Relaxed surfaces of Ni2TiSi (Fm-3m)

Miller indices refer to the conventional cell with roughly a = 5.7 Å. A slab's termination, or an adsorbate's site, needn't be the most stable one. Unless it was free, the lattice is the bulk crystal's, which may come from another functional.

A (110) slab with H2O added as an adsorbate (H2Ni16OSi8Ti8), relaxed in RPBE with the first 16 atoms held:
35
Lattice="4.1297 5.8403 0 -4.1297 5.8403 0 0 0 20.8946" pbc="T T F"
Ti 0 2.92 5.947
Ti 0 8.76 5.947
Si 0 0 6.169
Ni -2.065 4.427 6.212
Ni 2.065 4.427 6.212
Si 0 5.84 6.169
Ni -2.065 7.254 6.212
Ni 2.065 7.254 6.212
Ni 0 1.574 8.042
Ni 0 4.266 8.042
Ni 0 7.414 8.042
Ni 0 10.106 8.042
Si -2.065 2.92 8.142
Si 2.065 2.92 8.142
Ti -2.065 5.84 8.224
Ti 2.065 5.84 8.224
Ti -0.008 2.939 10.169
Si 0.008 5.856 10.244
Ti 0.049 8.775 10.171
Ni 2.092 4.466 10.307
Si -4.099 5.857 10.256
Ni 2.088 7.175 10.32
Ni -2.04 7.261 10.316
Ni -2.043 4.56 10.418
Ni 0.033 1.534 12.177
Si -2.042 2.905 12.195
Si 2.089 2.958 12.215
Ni 0.026 4.367 12.171
Ni 0.016 7.345 12.178
Ni 0.03 10.183 12.177
Ti 2.096 5.85 12.403
Ti -2.049 5.889 12.557
H -1.075 5.125 14.813
O -1.949 5.567 14.758
H -2.604 4.857 14.912
